Relaxed structures from a DFT study of F at the Σ7 (321)[-111] symmetric tilt grain boundary in fcc Ir

They can include metastable forms and reference structures, such as a clean host or a free molecule. Learned potentials proposed many of the starting structures, and made any amorphous part.

A periodic cell (FIr143), relaxed in r2SCAN with the first 24 atoms held:
144
Lattice="8.8796 -4.1531 0 2.2199 8.3061 0 0 0 25.2326" pbc="T T T"
Ir 6.044 -2.515 0.535
Ir 3.824 1.638 0.535
Ir 1.605 5.791 0.535
Ir 3.997 -0.877 0.887
Ir 1.778 3.276 0.887
Ir 8.437 3.276 0.887
Ir 1.645 0.376 1.403
Ir 8.305 0.376 1.403
Ir 6.084 4.529 1.403
Ir 8.294 -2.226 1.959
Ir 6.074 1.927 1.959
Ir 3.854 6.08 1.959
Ir 4.964 -2.226 23.273
Ir 2.744 1.927 23.273
Ir 9.404 1.927 23.273
Ir 4.974 0.376 23.83
Ir 2.755 4.529 23.83
Ir 9.414 4.529 23.83
Ir 7.328 -0.877 24.346
Ir 5.107 3.276 24.346
Ir 2.888 7.429 24.346
Ir 0.495 1.638 24.697
Ir 7.154 1.638 24.697
Ir 4.934 5.791 24.697
Ir 6.11 -0.733 2.47
Ir 3.891 3.417 2.475
Ir 10.552 3.419 2.471
Ir 3.881 0.739 2.978
Ir 1.661 4.893 2.977
Ir 8.322 4.894 2.977
Ir 1.66 2.227 3.471
Ir 8.321 2.228 3.472
Ir 6.102 6.382 3.475
Ir 1.672 -0.436 4.008
Ir 8.333 -0.431 3.997
Ir 6.112 3.723 4.002
Ir 8.329 -3.101 4.508
Ir 6.108 1.05 4.509
Ir 3.891 5.206 4.505
Ir 6.118 -1.62 5.042
Ir 3.9 2.532 5.045
Ir 10.557 2.531 5.043
Ir 3.9 -0.131 5.567
Ir 1.68 4.011 5.551
Ir 8.337 4.013 5.552
Ir 1.667 1.35 6.033
Ir 8.326 1.348 6.03
Ir 6.108 5.505 6.037
Ir 8.347 -1.308 6.58
Ir 6.126 2.847 6.586
Ir 3.906 7.003 6.585
Ir 6.127 0.181 7.074
Ir 3.894 4.34 7.068
Ir 10.553 4.337 7.067
Ir 6.114 -2.49 7.573
Ir 3.894 1.655 7.578
Ir 1.673 5.813 7.573
Ir 3.902 -1.007 8.134
Ir 8.344 3.134 8.109
Ir 1.692 3.153 8.114
Ir 1.677 0.477 8.624
Ir 8.333 0.467 8.619
Ir 6.103 4.622 8.629
Ir 6.131 1.955 9.149
Ir 8.36 -2.189 9.152
Ir 3.914 6.108 9.157
Ir 6.144 -0.699 9.645
Ir 10.589 3.43 9.644
Ir 3.909 3.465 9.645
Ir 1.668 4.93 10.12
Ir 8.344 4.927 10.123
Ir 3.885 0.784 10.174
Ir 1.738 2.304 10.667
Ir 8.382 2.266 10.677
Ir 6.156 6.392 10.651
Ir 1.689 -0.329 11.191
Ir 8.349 -0.342 11.218
Ir 6.188 3.766 11.17
Ir 8.195 -3.294 11.741
Ir 5.959 0.855 11.766
Ir 6.174 -1.646 12.081
Ir 3.984 2.632 12.07
Ir 1.804 6.671 12.074
F 3.898 4.884 12.24
Ir 9.487 -1.642 13.136
Ir 7.279 2.492 13.143
Ir 4.968 6.585 13.066
Ir 2.671 0.845 13.445
Ir 9.37 0.887 13.514
Ir 7.077 5.016 13.488
Ir 4.961 -0.44 14.006
Ir 9.444 3.738 14.008
Ir 2.759 3.628 14.149
Ir 7.232 -1.955 14.562
Ir 5.012 2.195 14.55
Ir 2.763 6.335 14.575
Ir 0.556 0.702 15.053
Ir 7.182 0.703 15.071
Ir 4.966 4.867 15.091
Ir 2.751 -0.775 15.566
Ir 9.414 -0.772 15.593
Ir 7.199 3.396 15.579
Ir 4.983 -2.247 16.082
Ir 2.768 1.893 16.112
Ir 9.418 1.907 16.088
Ir 4.975 0.41 16.603
Ir 2.753 4.576 16.628
Ir 9.423 4.57 16.591
Ir 7.2 -1.064 17.113
Ir 4.989 3.09 17.119
Ir 2.759 7.245 17.128
Ir 7.193 1.614 17.648
Ir 0.538 1.61 17.654
Ir 4.976 5.773 17.659
Ir 2.759 0.131 18.144
Ir 9.417 0.138 18.163
Ir 7.201 4.292 18.159
Ir 4.988 -1.35 18.649
Ir 9.43 2.806 18.646
Ir 2.773 2.802 18.657
Ir 7.197 -2.845 19.187
Ir 4.977 1.307 19.19
Ir 2.755 5.465 19.2
Ir 0.55 -0.178 19.681
Ir 7.208 -0.177 19.677
Ir 4.99 3.977 19.679
Ir 9.43 -1.653 20.186
Ir 7.211 2.5 20.184
Ir 4.99 6.647 20.195
Ir 2.766 1.02 20.718
Ir 9.424 1.026 20.724
Ir 7.207 5.178 20.722
Ir 4.991 -0.456 21.232
Ir 2.772 3.697 21.231
Ir 9.431 3.699 21.232
Ir 7.201 -1.945 21.756
Ir 4.98 2.206 21.757
Ir 2.76 6.363 21.764
Ir 0.543 0.726 22.254
Ir 7.202 0.727 22.255
Ir 4.982 4.876 22.257
Ir 2.776 -0.748 22.758
Ir 9.435 -0.748 22.755
Ir 7.215 3.405 22.756

A periodic cell (FIr143), relaxed in r2SCAN with the first 24 atoms held:
144
Lattice="8.8796 -4.1531 0 2.2199 8.3061 0 0 0 25.2326" pbc="T T T"
Ir 6.044 -2.515 0.535
Ir 3.824 1.638 0.535
Ir 1.605 5.791 0.535
Ir 3.997 -0.877 0.887
Ir 1.778 3.276 0.887
Ir 8.437 3.276 0.887
Ir 1.645 0.376 1.403
Ir 8.305 0.376 1.403
Ir 6.084 4.529 1.403
Ir 8.294 -2.226 1.959
Ir 6.074 1.927 1.959
Ir 3.854 6.08 1.959
Ir 4.964 -2.226 23.273
Ir 2.744 1.927 23.273
Ir 9.404 1.927 23.273
Ir 4.974 0.376 23.83
Ir 2.755 4.529 23.83
Ir 9.414 4.529 23.83
Ir 7.328 -0.877 24.346
Ir 5.107 3.276 24.346
Ir 2.888 7.429 24.346
Ir 0.495 1.638 24.697
Ir 7.154 1.638 24.697
Ir 4.934 5.791 24.697
Ir 6.107 -0.742 2.477
Ir 3.887 3.414 2.475
Ir 10.547 3.415 2.47
Ir 3.875 0.735 2.978
Ir 1.657 4.889 2.978
Ir 8.318 4.888 2.976
Ir 1.654 2.218 3.479
Ir 8.312 2.22 3.471
Ir 6.095 6.373 3.475
Ir 1.665 -0.443 3.994
Ir 8.325 -0.443 4.004
Ir 6.105 3.715 3.999
Ir 8.318 -3.118 4.521
Ir 6.098 1.043 4.505
Ir 3.88 5.196 4.509
Ir 6.105 -1.632 5.048
Ir 3.885 2.52 5.048
Ir 10.546 2.522 5.038
Ir 1.668 3.999 5.55
Ir 8.324 4 5.548
Ir 3.88 -0.154 5.557
Ir 1.651 1.339 6.042
Ir 8.313 1.338 6.031
Ir 6.092 5.489 6.04
Ir 8.332 -1.324 6.576
Ir 6.109 2.836 6.578
Ir 3.889 6.99 6.591
Ir 6.097 0.164 7.066
Ir 3.886 4.329 7.07
Ir 10.534 4.322 7.083
Ir 6.098 -2.513 7.583
Ir 3.881 1.64 7.577
Ir 1.657 5.81 7.566
Ir 3.885 -1.035 8.117
Ir 1.669 3.142 8.131
Ir 8.32 3.127 8.11
Ir 1.644 0.45 8.636
Ir 8.307 0.459 8.598
Ir 6.107 4.607 8.628
Ir 6.087 1.927 9.133
Ir 8.335 -2.197 9.167
Ir 3.873 6.11 9.174
Ir 6.112 -0.739 9.642
Ir 3.896 3.413 9.625
Ir 10.534 3.441 9.668
Ir 1.635 4.896 10.068
Ir 3.862 0.739 10.162
Ir 8.358 4.879 10.173
Ir 8.279 2.23 10.631
Ir 1.696 2.247 10.653
Ir 6.131 6.397 10.679
Ir 1.663 -0.36 11.225
Ir 8.34 -0.346 11.188
Ir 6.115 3.795 11.227
Ir 5.985 0.867 11.748
Ir 3.885 5.036 11.708
Ir 8.145 -3.516 11.89
F 1.799 5.835 12.029
Ir 6.192 -1.648 12.08
Ir 3.95 2.522 12.078
Ir 9.48 -1.645 13.089
Ir 7.313 2.518 13.135
Ir 5.038 6.681 13.161
Ir 2.67 0.882 13.5
Ir 7.108 5.037 13.516
Ir 9.387 0.97 13.558
Ir 5.027 -0.389 14.023
Ir 2.801 3.749 14.041
Ir 9.499 3.726 13.987
Ir 7.253 -1.936 14.554
Ir 5.032 2.219 14.561
Ir 2.812 6.367 14.645
Ir 0.558 0.734 15.066
Ir 7.251 0.737 15.057
Ir 4.997 4.889 15.088
Ir 2.793 -0.733 15.597
Ir 9.447 -0.747 15.564
Ir 7.229 3.409 15.591
Ir 5.011 -2.224 16.081
Ir 2.79 1.923 16.099
Ir 9.456 1.937 16.1
Ir 5.008 0.44 16.608
Ir 2.78 4.582 16.626
Ir 9.434 4.588 16.598
Ir 7.225 -1.043 17.107
Ir 5.004 3.104 17.117
Ir 2.787 7.271 17.135
Ir 0.557 1.639 17.642
Ir 7.219 1.631 17.653
Ir 4.997 5.786 17.66
Ir 9.435 0.148 18.163
Ir 2.776 0.157 18.171
Ir 7.216 4.308 18.161
Ir 5.011 -1.332 18.646
Ir 9.447 2.819 18.649
Ir 2.79 2.819 18.652
Ir 7.212 -2.831 19.186
Ir 4.993 1.323 19.195
Ir 2.771 5.477 19.199
Ir 0.564 -0.163 19.68
Ir 7.223 -0.167 19.678
Ir 5.004 3.989 19.68
Ir 9.444 -1.644 20.184
Ir 7.225 2.511 20.185
Ir 5.006 6.664 20.19
Ir 2.777 1.032 20.729
Ir 9.436 1.035 20.724
Ir 7.217 5.187 20.722
Ir 5.001 -0.448 21.233
Ir 2.781 3.705 21.234
Ir 9.442 3.709 21.232
Ir 7.208 -1.939 21.756
Ir 4.988 2.214 21.761
Ir 2.769 6.369 21.761
Ir 0.548 0.733 22.257
Ir 7.209 0.732 22.254
Ir 4.989 4.884 22.255
Ir 2.779 -0.743 22.76
Ir 9.439 -0.743 22.757
Ir 7.219 3.41 22.757

A periodic cell (FIr143), relaxed in r2SCAN with the first 24 atoms held:
144
Lattice="8.8796 -4.1531 0 2.2199 8.3061 0 0 0 25.2326" pbc="T T T"
Ir 6.044 -2.515 0.535
Ir 3.824 1.638 0.535
Ir 1.605 5.791 0.535
Ir 3.997 -0.877 0.887
Ir 1.778 3.276 0.887
Ir 8.437 3.276 0.887
Ir 1.645 0.376 1.403
Ir 8.305 0.376 1.403
Ir 6.084 4.529 1.403
Ir 8.294 -2.226 1.959
Ir 6.074 1.927 1.959
Ir 3.854 6.08 1.959
Ir 4.964 -2.226 23.273
Ir 2.744 1.927 23.273
Ir 9.404 1.927 23.273
Ir 4.974 0.376 23.83
Ir 2.755 4.529 23.83
Ir 9.414 4.529 23.83
Ir 7.328 -0.877 24.346
Ir 5.107 3.276 24.346
Ir 2.888 7.429 24.346
Ir 0.495 1.638 24.697
Ir 7.154 1.638 24.697
Ir 4.934 5.791 24.697
Ir 6.108 -0.742 2.472
Ir 3.887 3.413 2.473
Ir 10.548 3.412 2.474
Ir 3.878 0.732 2.977
Ir 1.659 4.885 2.977
Ir 8.318 4.884 2.975
Ir 1.655 2.219 3.473
Ir 8.315 2.214 3.482
Ir 6.095 6.37 3.47
Ir 1.668 -0.445 4
Ir 8.327 -0.442 3.994
Ir 6.107 3.709 3.997
Ir 8.324 -3.114 4.502
Ir 6.1 1.033 4.508
Ir 3.882 5.189 4.506
Ir 6.11 -1.638 5.045
Ir 3.89 2.513 5.044
Ir 10.552 2.521 5.052
Ir 3.89 -0.163 5.548
Ir 8.329 3.992 5.546
Ir 1.668 3.992 5.55
Ir 1.658 1.33 6.035
Ir 8.319 1.325 6.033
Ir 6.095 5.477 6.03
Ir 8.331 -1.326 6.586
Ir 6.115 2.817 6.582
Ir 3.902 6.975 6.584
Ir 6.108 0.156 7.073
Ir 3.885 4.306 7.067
Ir 10.544 4.314 7.061
Ir 6.105 -2.514 7.566
Ir 3.881 1.632 7.571
Ir 1.662 5.786 7.572
Ir 3.873 -1.057 8.111
Ir 1.655 3.118 8.126
Ir 8.332 3.109 8.101
Ir 1.669 0.445 8.619
Ir 8.317 0.433 8.649
Ir 6.108 4.591 8.612
Ir 8.337 -2.209 9.144
Ir 6.136 1.918 9.155
Ir 3.891 6.078 9.152
Ir 6.117 -0.746 9.633
Ir 3.897 3.416 9.642
Ir 10.558 3.425 9.621
Ir 3.895 0.734 10.132
Ir 1.656 4.895 10.122
Ir 8.336 4.896 10.13
Ir 1.706 2.214 10.643
Ir 8.356 2.242 10.651
Ir 6.141 6.374 10.671
Ir 1.698 -0.372 11.203
Ir 6.124 3.782 11.202
Ir 8.225 -3.259 11.692
Ir 5.995 0.849 11.726
Ir 3.748 5.002 11.743
F 8.544 -0.056 12.005
Ir 10.619 2.524 12.049
Ir 6.224 -1.648 12.057
Ir 3.978 2.501 12.08
Ir 9.492 -1.662 13.111
Ir 7.273 2.524 13.133
Ir 5.043 6.672 13.146
Ir 2.668 0.893 13.511
Ir 7.113 5.065 13.502
Ir 9.415 1.051 13.683
Ir 5.028 -0.387 14.002
Ir 2.801 3.762 14.011
Ir 9.464 3.772 14.006
Ir 7.251 -1.924 14.558
Ir 5.026 2.223 14.572
Ir 2.791 6.377 14.558
Ir 7.213 0.748 15.087
Ir 0.555 0.765 15.079
Ir 4.991 4.901 15.089
Ir 2.788 -0.729 15.587
Ir 9.435 -0.748 15.597
Ir 7.213 3.435 15.576
Ir 5.002 -2.216 16.088
Ir 2.783 1.936 16.091
Ir 9.438 1.929 16.132
Ir 4.999 0.448 16.614
Ir 2.779 4.591 16.616
Ir 9.434 4.598 16.615
Ir 7.217 -1.038 17.114
Ir 4.999 3.116 17.12
Ir 2.78 7.274 17.112
Ir 0.55 1.635 17.663
Ir 7.211 1.643 17.662
Ir 4.989 5.795 17.656
Ir 2.772 0.158 18.163
Ir 9.432 0.16 18.173
Ir 7.213 4.317 18.163
Ir 5.005 -1.327 18.649
Ir 2.787 2.824 18.652
Ir 9.445 2.831 18.659
Ir 7.208 -2.826 19.198
Ir 4.988 1.327 19.194
Ir 2.77 5.481 19.197
Ir 0.559 -0.162 19.683
Ir 7.218 -0.16 19.684
Ir 5 3.995 19.682
Ir 9.441 -1.637 20.189
Ir 7.222 2.519 20.189
Ir 5.001 6.669 20.189
Ir 2.772 1.038 20.727
Ir 9.433 1.039 20.725
Ir 7.214 5.191 20.726
Ir 4.997 -0.443 21.233
Ir 2.778 3.71 21.234
Ir 9.44 3.715 21.247
Ir 7.205 -1.934 21.761
Ir 4.986 2.218 21.759
Ir 2.766 6.371 21.762
Ir 0.548 0.733 22.257
Ir 7.208 0.735 22.256
Ir 4.987 4.886 22.256
Ir 2.779 -0.741 22.759
Ir 9.438 -0.741 22.759
Ir 7.217 3.412 22.76

A periodic cell (FIr143), relaxed in r2SCAN with the first 24 atoms held:
144
Lattice="8.8796 -4.1531 0 2.2199 8.3061 0 0 0 25.2326" pbc="T T T"
Ir 6.044 -2.515 0.535
Ir 3.824 1.638 0.535
Ir 1.605 5.791 0.535
Ir 3.997 -0.877 0.887
Ir 1.778 3.276 0.887
Ir 8.437 3.276 0.887
Ir 1.645 0.376 1.403
Ir 8.305 0.376 1.403
Ir 6.084 4.529 1.403
Ir 8.294 -2.226 1.959
Ir 6.074 1.927 1.959
Ir 3.854 6.08 1.959
Ir 4.964 -2.226 23.273
Ir 2.744 1.927 23.273
Ir 9.404 1.927 23.273
Ir 4.974 0.376 23.83
Ir 2.755 4.529 23.83
Ir 9.414 4.529 23.83
Ir 7.328 -0.877 24.346
Ir 5.107 3.276 24.346
Ir 2.888 7.429 24.346
Ir 0.495 1.638 24.697
Ir 7.154 1.638 24.697
Ir 4.934 5.791 24.697
Ir 6.107 -0.738 2.47
Ir 3.888 3.414 2.474
Ir 10.547 3.41 2.488
Ir 3.876 0.734 2.977
Ir 1.656 4.888 2.976
Ir 8.315 4.889 2.976
Ir 1.656 2.223 3.471
Ir 8.312 2.219 3.473
Ir 6.095 6.373 3.474
Ir 1.673 -0.429 4.01
Ir 8.33 -0.437 4.002
Ir 6.107 3.714 3.999
Ir 8.324 -3.107 4.504
Ir 6.101 1.041 4.505
Ir 3.884 5.194 4.508
Ir 6.114 -1.633 5.042
Ir 3.89 2.524 5.046
Ir 10.552 2.521 5.042
Ir 3.901 -0.153 5.558
Ir 1.667 4.002 5.56
Ir 8.332 3.997 5.552
Ir 1.657 1.33 6.044
Ir 8.316 1.332 6.043
Ir 6.098 5.484 6.038
Ir 8.342 -1.316 6.582
Ir 6.116 2.828 6.583
Ir 3.892 6.978 6.589
Ir 6.096 0.157 7.073
Ir 3.866 4.329 7.083
Ir 10.543 4.318 7.07
Ir 6.106 -2.508 7.572
Ir 3.878 1.649 7.577
Ir 1.655 5.787 7.601
Ir 3.881 -1.037 8.111
Ir 1.678 3.135 8.111
Ir 8.344 3.111 8.117
Ir 1.657 0.443 8.609
Ir 8.327 0.461 8.629
Ir 6.106 4.6 8.621
Ir 6.122 1.936 9.145
Ir 3.868 6.079 9.148
Ir 8.355 -2.179 9.157
Ir 6.105 -0.718 9.636
Ir 3.946 3.421 9.626
Ir 10.546 3.402 9.629
Ir 3.888 0.735 10.141
Ir 8.333 4.914 10.132
Ir 1.738 2.184 10.653
Ir 8.341 2.277 10.657
Ir 6.14 6.385 10.654
F 1.557 4.293 10.81
Ir 1.663 -0.37 11.183
Ir 8.303 -0.312 11.237
Ir 6.136 3.791 11.208
Ir 8.198 -3.288 11.731
Ir 5.978 0.887 11.736
Ir 3.7 5.069 11.72
Ir 10.563 2.512 12.038
Ir 6.183 -1.622 12.072
Ir 3.955 2.54 12.07
Ir 9.479 -1.643 13.136
Ir 5.055 6.646 13.115
Ir 7.273 2.518 13.151
Ir 2.663 0.866 13.481
Ir 9.323 0.898 13.524
Ir 7.12 5.044 13.503
Ir 5.012 -0.391 14.018
Ir 2.783 3.756 14.015
Ir 9.461 3.75 14.014
Ir 7.241 -1.938 14.566
Ir 5.023 2.218 14.566
Ir 2.804 6.36 14.554
Ir 0.552 0.729 15.079
Ir 7.205 0.733 15.09
Ir 4.99 4.885 15.076
Ir 2.779 -0.744 15.571
Ir 9.44 -0.745 15.583
Ir 7.224 3.414 15.589
Ir 5 -2.227 16.085
Ir 2.78 1.924 16.081
Ir 9.443 1.924 16.095
Ir 4.988 0.436 16.609
Ir 2.773 4.584 16.609
Ir 9.432 4.588 16.607
Ir 7.214 -1.047 17.117
Ir 4.997 3.108 17.112
Ir 2.776 7.259 17.111
Ir 0.548 1.629 17.654
Ir 7.207 1.63 17.657
Ir 4.987 5.785 17.653
Ir 2.768 0.15 18.157
Ir 9.43 0.15 18.162
Ir 7.21 4.306 18.162
Ir 5 -1.335 18.646
Ir 2.782 2.817 18.644
Ir 9.442 2.818 18.648
Ir 7.205 -2.831 19.195
Ir 4.985 1.322 19.193
Ir 2.764 5.475 19.193
Ir 0.557 -0.166 19.678
Ir 7.217 -0.165 19.678
Ir 4.997 3.989 19.677
Ir 9.44 -1.644 20.185
Ir 7.22 2.511 20.187
Ir 5 6.663 20.184
Ir 2.772 1.034 20.722
Ir 9.431 1.033 20.725
Ir 7.212 5.187 20.724
Ir 4.997 -0.447 21.232
Ir 2.778 3.705 21.231
Ir 9.436 3.705 21.232
Ir 7.205 -1.938 21.758
Ir 4.985 2.215 21.757
Ir 2.765 6.367 21.757
Ir 0.546 0.73 22.254
Ir 7.206 0.731 22.255
Ir 4.986 4.885 22.255
Ir 2.777 -0.743 22.758
Ir 9.438 -0.744 22.757
Ir 7.217 3.41 22.758

A periodic cell (FIr143), relaxed in r2SCAN with the first 24 atoms held:
144
Lattice="8.8796 -4.1531 0 2.2199 8.3061 0 0 0 25.2326" pbc="T T T"
Ir 6.044 -2.515 0.535
Ir 3.824 1.638 0.535
Ir 1.605 5.791 0.535
Ir 3.997 -0.877 0.887
Ir 1.778 3.276 0.887
Ir 8.437 3.276 0.887
Ir 1.645 0.376 1.403
Ir 8.305 0.376 1.403
Ir 6.084 4.529 1.403
Ir 8.294 -2.226 1.959
Ir 6.074 1.927 1.959
Ir 3.854 6.08 1.959
Ir 4.964 -2.226 23.273
Ir 2.744 1.927 23.273
Ir 9.404 1.927 23.273
Ir 4.974 0.376 23.83
Ir 2.755 4.529 23.83
Ir 9.414 4.529 23.83
Ir 7.328 -0.877 24.346
Ir 5.107 3.276 24.346
Ir 2.888 7.429 24.346
Ir 0.495 1.638 24.697
Ir 7.154 1.638 24.697
Ir 4.934 5.791 24.697
Ir 6.109 -0.74 2.474
Ir 3.891 3.416 2.473
Ir 10.548 3.415 2.47
Ir 3.876 0.737 2.977
Ir 1.658 4.886 2.984
Ir 8.318 4.887 2.975
Ir 1.655 2.222 3.47
Ir 8.316 2.22 3.475
Ir 6.097 6.374 3.473
Ir 1.669 -0.435 3.994
Ir 8.327 -0.442 4
Ir 6.108 3.713 4
Ir 8.326 -3.112 4.512
Ir 6.102 1.04 4.509
Ir 3.885 5.205 4.512
Ir 6.113 -1.634 5.044
Ir 3.892 2.521 5.044
Ir 10.552 2.526 5.044
Ir 1.672 4.003 5.544
Ir 8.332 3.995 5.547
Ir 3.888 -0.153 5.55
Ir 1.656 1.339 6.041
Ir 8.318 1.329 6.04
Ir 6.113 5.487 6.038
Ir 8.342 -1.323 6.59
Ir 6.115 2.827 6.584
Ir 3.892 6.984 6.574
Ir 6.107 0.162 7.069
Ir 3.879 4.317 7.06
Ir 10.545 4.329 7.075
Ir 6.097 -2.516 7.583
Ir 3.862 1.643 7.586
Ir 1.663 5.798 7.572
Ir 3.883 -1.028 8.106
Ir 1.677 3.111 8.128
Ir 8.335 3.121 8.111
Ir 8.347 0.429 8.636
Ir 1.664 0.478 8.642
Ir 6.112 4.607 8.613
Ir 3.902 6.103 9.12
Ir 8.338 -2.214 9.163
Ir 6.122 1.94 9.151
Ir 6.107 -0.714 9.643
Ir 3.932 3.429 9.601
Ir 10.578 3.437 9.657
Ir 3.868 0.757 10.111
Ir 1.676 4.922 10.107
Ir 8.314 4.906 10.145
Ir 8.361 2.238 10.655
Ir 6.126 6.394 10.659
Ir 1.675 -0.395 11.179
Ir 8.273 -0.333 11.235
Ir 6.129 3.774 11.228
F 1.75 2.686 11.366
Ir 3.801 5.064 11.673
Ir 8.151 -3.331 11.77
Ir 5.94 0.889 11.751
Ir 3.897 2.52 12.011
Ir 6.156 -1.636 12.079
Ir 10.61 2.491 12.096
Ir 9.471 -1.683 13.132
Ir 7.281 2.514 13.146
Ir 5.057 6.686 13.15
Ir 9.304 0.844 13.477
Ir 2.7 0.903 13.533
Ir 7.107 5.03 13.511
Ir 5.011 -0.395 14.032
Ir 2.803 3.753 14.026
Ir 9.452 3.757 14.035
Ir 5.01 2.219 14.543
Ir 7.255 -1.942 14.565
Ir 2.81 6.365 14.574
Ir 0.554 0.719 15.092
Ir 7.211 0.735 15.087
Ir 4.987 4.885 15.077
Ir 2.779 -0.751 15.605
Ir 9.438 -0.741 15.577
Ir 7.221 3.411 15.589
Ir 5.001 -2.228 16.088
Ir 2.779 1.928 16.095
Ir 9.443 1.925 16.089
Ir 4.994 0.438 16.61
Ir 2.768 4.59 16.616
Ir 9.431 4.587 16.619
Ir 7.215 -1.048 17.115
Ir 4.998 3.105 17.111
Ir 2.776 7.259 17.121
Ir 0.548 1.63 17.656
Ir 7.208 1.63 17.656
Ir 4.985 5.781 17.661
Ir 9.429 0.148 18.157
Ir 2.77 0.154 18.168
Ir 7.209 4.304 18.164
Ir 5.003 -1.334 18.647
Ir 2.783 2.817 18.65
Ir 9.443 2.817 18.651
Ir 7.205 -2.832 19.196
Ir 4.987 1.323 19.195
Ir 2.765 5.472 19.196
Ir 0.558 -0.165 19.683
Ir 7.219 -0.165 19.679
Ir 4.998 3.987 19.677
Ir 9.44 -1.643 20.188
Ir 7.219 2.509 20.188
Ir 5 6.663 20.189
Ir 2.774 1.033 20.727
Ir 9.432 1.032 20.725
Ir 7.212 5.187 20.725
Ir 4.997 -0.448 21.232
Ir 2.777 3.704 21.236
Ir 9.436 3.705 21.232
Ir 7.206 -1.939 21.759
Ir 4.986 2.214 21.76
Ir 2.765 6.367 21.758
Ir 0.546 0.73 22.256
Ir 7.205 0.73 22.256
Ir 4.986 4.883 22.256
Ir 2.778 -0.744 22.758
Ir 9.438 -0.743 22.759
Ir 7.217 3.41 22.759

A periodic cell (FIr143), relaxed in r2SCAN with the first 24 atoms held:
144
Lattice="8.8796 -4.1531 0 2.2199 8.3061 0 0 0 25.2326" pbc="T T T"
Ir 6.044 -2.515 0.535
Ir 3.824 1.638 0.535
Ir 1.605 5.791 0.535
Ir 3.997 -0.877 0.887
Ir 1.778 3.276 0.887
Ir 8.437 3.276 0.887
Ir 1.645 0.376 1.403
Ir 8.305 0.376 1.403
Ir 6.084 4.529 1.403
Ir 8.294 -2.226 1.959
Ir 6.074 1.927 1.959
Ir 3.854 6.08 1.959
Ir 4.964 -2.226 23.273
Ir 2.744 1.927 23.273
Ir 9.404 1.927 23.273
Ir 4.974 0.376 23.83
Ir 2.755 4.529 23.83
Ir 9.414 4.529 23.83
Ir 7.328 -0.877 24.346
Ir 5.107 3.276 24.346
Ir 2.888 7.429 24.346
Ir 0.495 1.638 24.697
Ir 7.154 1.638 24.697
Ir 4.934 5.791 24.697
Ir 6.109 -0.742 2.474
Ir 3.89 3.411 2.473
Ir 10.548 3.417 2.47
Ir 3.879 0.732 2.976
Ir 1.66 4.897 2.982
Ir 8.323 4.889 2.981
Ir 1.657 2.222 3.476
Ir 8.319 2.222 3.469
Ir 6.098 6.371 3.471
Ir 1.67 -0.438 4
Ir 8.338 -0.438 3.997
Ir 6.114 3.709 3.996
Ir 8.325 -3.111 4.516
Ir 6.109 1.036 4.508
Ir 3.896 5.193 4.505
Ir 6.121 -1.637 5.049
Ir 3.896 2.517 5.043
Ir 10.555 2.52 5.044
Ir 3.898 -0.162 5.547
Ir 1.672 3.995 5.552
Ir 8.341 4.003 5.554
Ir 8.326 1.331 6.039
Ir 6.096 5.477 6.036
Ir 1.645 1.335 6.055
Ir 8.341 -1.336 6.623
Ir 6.128 2.83 6.579
Ir 3.899 6.987 6.578
Ir 6.129 0.147 7.07
Ir 3.89 4.32 7.063
Ir 10.555 4.333 7.09
Ir 6.128 -2.516 7.595
Ir 3.892 1.638 7.568
Ir 1.663 5.801 7.569
Ir 3.902 -1.036 8.1
Ir 1.68 3.119 8.085
Ir 8.352 3.152 8.116
Ir 1.68 0.432 8.602
Ir 8.326 0.461 8.61
Ir 6.116 4.609 8.613
Ir 6.131 1.948 9.143
Ir 3.902 6.101 9.133
Ir 6.102 -0.691 9.629
Ir 3.922 3.436 9.615
Ir 10.56 3.408 9.652
F 8.619 -2.104 10.021
Ir 3.9 0.739 10.136
Ir 1.659 4.873 10.121
Ir 8.315 4.913 10.149
Ir 1.79 2.234 10.617
Ir 8.374 2.259 10.666
Ir 6.13 6.398 10.651
Ir 1.649 -0.342 11.201
Ir 8.317 -0.259 11.242
Ir 6.134 3.794 11.199
Ir 5.968 0.879 11.748
Ir 3.783 5.019 11.717
Ir 8.06 -3.434 11.866
Ir 6.174 -1.63 12.055
Ir 10.628 2.417 12.101
Ir 3.953 2.519 12.06
Ir 9.466 -1.672 13.069
Ir 7.25 2.521 13.149
Ir 5.038 6.671 13.137
Ir 9.265 0.841 13.495
Ir 2.658 0.887 13.497
Ir 7.105 5.051 13.512
Ir 5 -0.394 14.014
Ir 9.438 3.736 14.034
Ir 2.77 3.755 14.001
Ir 7.223 -1.946 14.556
Ir 5 2.221 14.561
Ir 2.8 6.361 14.585
Ir 0.542 0.733 15.071
Ir 7.188 0.733 15.093
Ir 4.979 4.885 15.075
Ir 2.768 -0.74 15.584
Ir 9.423 -0.749 15.572
Ir 7.21 3.405 15.587
Ir 4.989 -2.228 16.088
Ir 2.765 1.927 16.086
Ir 9.433 1.918 16.09
Ir 4.974 0.433 16.608
Ir 2.76 4.585 16.605
Ir 9.42 4.583 16.612
Ir 7.203 -1.052 17.114
Ir 4.984 3.106 17.114
Ir 2.765 7.262 17.117
Ir 0.538 1.629 17.649
Ir 7.199 1.628 17.657
Ir 4.979 5.783 17.652
Ir 9.42 0.142 18.155
Ir 2.759 0.153 18.162
Ir 7.2 4.303 18.163
Ir 4.993 -1.336 18.647
Ir 2.774 2.817 18.647
Ir 9.434 2.816 18.651
Ir 7.197 -2.833 19.193
Ir 4.977 1.321 19.193
Ir 2.757 5.474 19.191
Ir 0.55 -0.166 19.681
Ir 7.21 -0.167 19.678
Ir 4.991 3.988 19.678
Ir 9.433 -1.646 20.185
Ir 7.213 2.509 20.187
Ir 4.993 6.662 20.185
Ir 2.766 1.032 20.725
Ir 9.426 1.03 20.719
Ir 7.206 5.186 20.724
Ir 4.992 -0.448 21.233
Ir 2.772 3.704 21.231
Ir 9.432 3.704 21.232
Ir 7.201 -1.939 21.758
Ir 4.981 2.214 21.758
Ir 2.761 6.366 21.757
Ir 0.542 0.73 22.255
Ir 7.204 0.73 22.255
Ir 4.983 4.883 22.255
Ir 2.775 -0.745 22.757
Ir 9.435 -0.745 22.756
Ir 7.215 3.409 22.76
